Relaxed structures: Fm-3m RbBr(100) on I4/mmm Ba2ZrS4(001)

1 cell of RbBr(100) on 1 of Ba2ZrS4(001), with [01-1] along [010]; the film is strained by +2.3% and +2.3% in the plane and −0.2% along its normal. The learned potential PET-MAD placed the film on the substrate, for up to three pairs of terminations. DFT then relaxed up to 6 Å on each side of the interface, with the rest of the substrate held and the rest of the film rigid, and the same atoms of each slab alone.

The interface (6 Ba, 6 Br, 6 Rb, 12 S and 3 Zr atoms), relaxed in r2SCAN+rVV10:
33
Lattice="4.9585 0 0 0 4.9585 0 0 0 56" pbc="T T F"
S 4.952 4.953 7.432
Ba 2.486 2.478 7.867
S 0.006 2.477 10.006
Zr 0.003 4.956 9.97
S 2.48 4.956 10.005
Ba 2.479 2.479 12.242
S 0 0 12.585
S 2.479 2.479 15.308
Ba 0 0 15.651
S 2.479 0 17.887
S 0 2.479 17.887
Zr 2.479 2.479 17.887
Ba 0 0 20.123
S 2.479 2.479 20.466
S 0 0 23.19
Ba 2.479 2.479 23.533
S 0.006 2.474 25.765
Zr 0.005 4.953 25.777
S 2.483 4.953 25.767
Ba 2.493 2.474 27.968
S 4.957 0.002 28.326
Br 2.503 2.47 31.358
Rb 0.026 4.946 31.486
Rb 2.505 2.471 34.879
Br 0.024 4.956 34.891
Br 2.524 2.474 38.311
Rb 0.045 4.954 38.311
Rb 2.524 2.474 41.732
Br 0.045 4.954 41.732
Rb 0.056 0.004 45.163
Br 2.518 2.474 45.156
Rb 2.524 2.474 48.567
Br 0.043 4.952 48.568

The strained slab of Fm-3m RbBr(100) alone (6 Br and 6 Rb atoms), relaxed in r2SCAN+rVV10:
12
Lattice="4.9585 0 0 0 4.9585 0 0 0 30.24" pbc="T T F"
Br 2.502 2.477 6.57
Rb 0.031 4.952 6.575
Rb 2.52 2.474 9.972
Br 0.035 4.958 9.977
Br 2.524 2.474 13.413
Rb 0.045 4.954 13.413
Rb 2.524 2.474 16.834
Br 0.045 4.954 16.834
Rb 0.056 0.004 20.265
Br 2.518 2.474 20.258
Rb 2.524 2.474 23.669
Br 0.043 4.952 23.67
